Relaxed structures: Fm-3m Ag(111) on P63/mmc MoS2(0001)

4 cells of Ag(111) on 3 of MoS2(0001), with [1-10] along [1-100]; the film is strained by −4.8% and −4.8% in the plane and +3.9% along its normal. The learned potential PET-MAD placed the film on the substrate, for up to three pairs of terminations. DFT then relaxed up to 6 Å on each side of the interface, with the rest of the substrate held and the rest of the film rigid, and the same atoms of each slab alone.

The interface (Ag20Mo12S24), relaxed in r2SCAN+rVV10:
56
Lattice="0 5.4989 0 -4.7622 -2.7494 0 0 0 48" pbc="T T F"
S -3.176 -1.832 6.967
S -1.589 0.918 6.967
S -0.001 3.667 6.967
Mo -1.59 -0.916 8.523
Mo -3.177 1.833 8.523
Mo -0.002 1.833 8.523
S -3.177 -1.831 10.078
S -1.589 0.918 10.078
S -0.002 3.668 10.078
S -1.587 -0.916 13.128
S -3.175 1.833 13.128
S 0 1.833 13.128
Mo -3.175 -1.833 14.684
Mo -1.587 0.916 14.684
Mo 0 3.666 14.684
S -1.587 -0.916 16.239
S -3.175 1.833 16.239
S 0 1.833 16.239
S -3.175 -1.833 19.329
S -1.587 0.916 19.329
S 0 3.666 19.329
Mo -1.587 -0.916 20.885
Mo -3.175 1.833 20.885
Mo 0 1.833 20.885
S -3.175 -1.833 22.441
S -1.587 0.916 22.441
S 0 3.666 22.441
S -4.758 -0.914 25.466
S -1.59 -0.915 25.467
S -3.174 1.84 25.466
Mo -3.177 -1.831 27.027
Mo -4.758 0.918 27.018
Mo -1.585 0.922 27.018
S -1.575 -0.909 28.586
S -3.17 1.822 28.587
S -0.007 1.843 28.588
Ag -2.947 -1.672 31.316
Ag -0.582 -0.309 31.285
Ag -2.959 1.088 31.264
Ag -0.563 2.433 31.264
Ag -4.539 -1.67 33.714
Ag -2.157 -0.289 33.715
Ag -4.536 1.079 33.699
Ag -2.153 2.455 33.708
Ag -3.751 -0.305 36.136
Ag -1.37 1.07 36.136
Ag -3.751 2.445 36.136
Ag -1.37 3.819 36.136
Ag -2.957 -1.683 38.573
Ag -0.576 -0.308 38.573
Ag -2.957 1.066 38.573
Ag -0.576 2.441 38.573
Ag -4.546 -1.68 41.042
Ag -2.165 -0.306 41.042
Ag -4.546 1.069 41.042
Ag -2.165 2.444 41.042

The strained slab of Fm-3m Ag(111) alone (Ag20), relaxed in r2SCAN+rVV10:
20
Lattice="0 5.4989 0 -4.7622 -2.7494 0 0 0 23.04" pbc="T T F"
Ag -2.955 -1.675 6.614
Ag -0.574 -0.3 6.614
Ag -2.955 1.075 6.614
Ag -0.574 2.449 6.614
Ag -4.542 -1.673 9.083
Ag -2.161 -0.299 9.083
Ag -4.542 1.076 9.083
Ag -2.161 2.451 9.083
Ag -3.75 -0.298 11.52
Ag -1.369 1.077 11.52
Ag -3.75 2.451 11.52
Ag -1.369 3.826 11.52
Ag -2.957 -1.676 13.957
Ag -0.576 -0.301 13.957
Ag -2.957 1.073 13.957
Ag -0.576 2.448 13.957
Ag -4.545 -1.673 16.426
Ag -2.164 -0.299 16.426
Ag -4.545 1.076 16.426
Ag -2.164 2.451 16.426
